Relaxed crystal structures

CsHSeO4 (P21/c), relaxed in r2SCAN+rVV10:
{"group": "P2_1/c", "cell": {"a": 7.926, "b": 8.458, "c": 7.555, "beta": 111.96}, "sites": [["Cs", "4e", 0.2099, 0.1298, 0.2078], ["H", "4e", 0.3964, 0.7098, 0.9784], ["Se", "4e", 0.2567, 0.6229, 0.2288], ["O", "4e", 0.1198, 0.7298, 0.6416], ["O", "4e", 0.1648, 0.0218, 0.8006], ["O", "4e", 0.3591, 0.5617, 0.088], ["O", "4e", 0.4391, 0.6959, 0.4233]]}

KOH·2H2O (P4mm), relaxed in r2SCAN+rVV10:
{"group": "P4mm", "cell": {"a": 4.619, "c": 3.656}, "sites": [["K", "1b", 0.5, 0.5, 0], ["O", "1a", 0, 0, 0.7785], ["H", "1a", 0, 0, 1.0418], ["O", "2c", 0.5, 0, 0.4263], ["H", "4e", 0.3248, 0, 0.5849]]}

CsOH·2H2O (P4mm), relaxed in r2SCAN:
{"group": "P4mm", "cell": {"a": 4.788, "c": 4.402}, "sites": [["Cs", "1b", 0.5, 0.5, 0], ["O", "1a", 0, 0, 0.7425], ["H", "1a", 0, 0, 0.9613], ["O", "2c", 0.5, 0, 0.4424], ["H", "4e", 0.3313, 0, 0.5719]]}

CsOH·2H2O (I4mm), relaxed in r2SCAN+rVV10:
{"group": "I4mm", "cell": {"a": 4.808, "c": 8.326}, "sites": [["Cs", "2a", 0, 0, 0], ["O", "2a", 0, 0, 0.3888], ["H", "2a", 0, 0, 0.5048], ["O", "4b", 0.5, 0, 0.2352], ["H", "8d", 0.3327, 0, 0.3044]]}

CsOH·2H2O (I4mm), relaxed in r2SCAN:
{"group": "I4mm", "cell": {"a": 4.858, "c": 8.484}, "sites": [["Cs", "2a", 0, 0, 0], ["O", "2a", 0, 0, 0.3832], ["H", "2a", 0, 0, 0.4969], ["O", "4b", 0.5, 0, 0.2344], ["H", "8d", 0.3343, 0, 0.302]]}
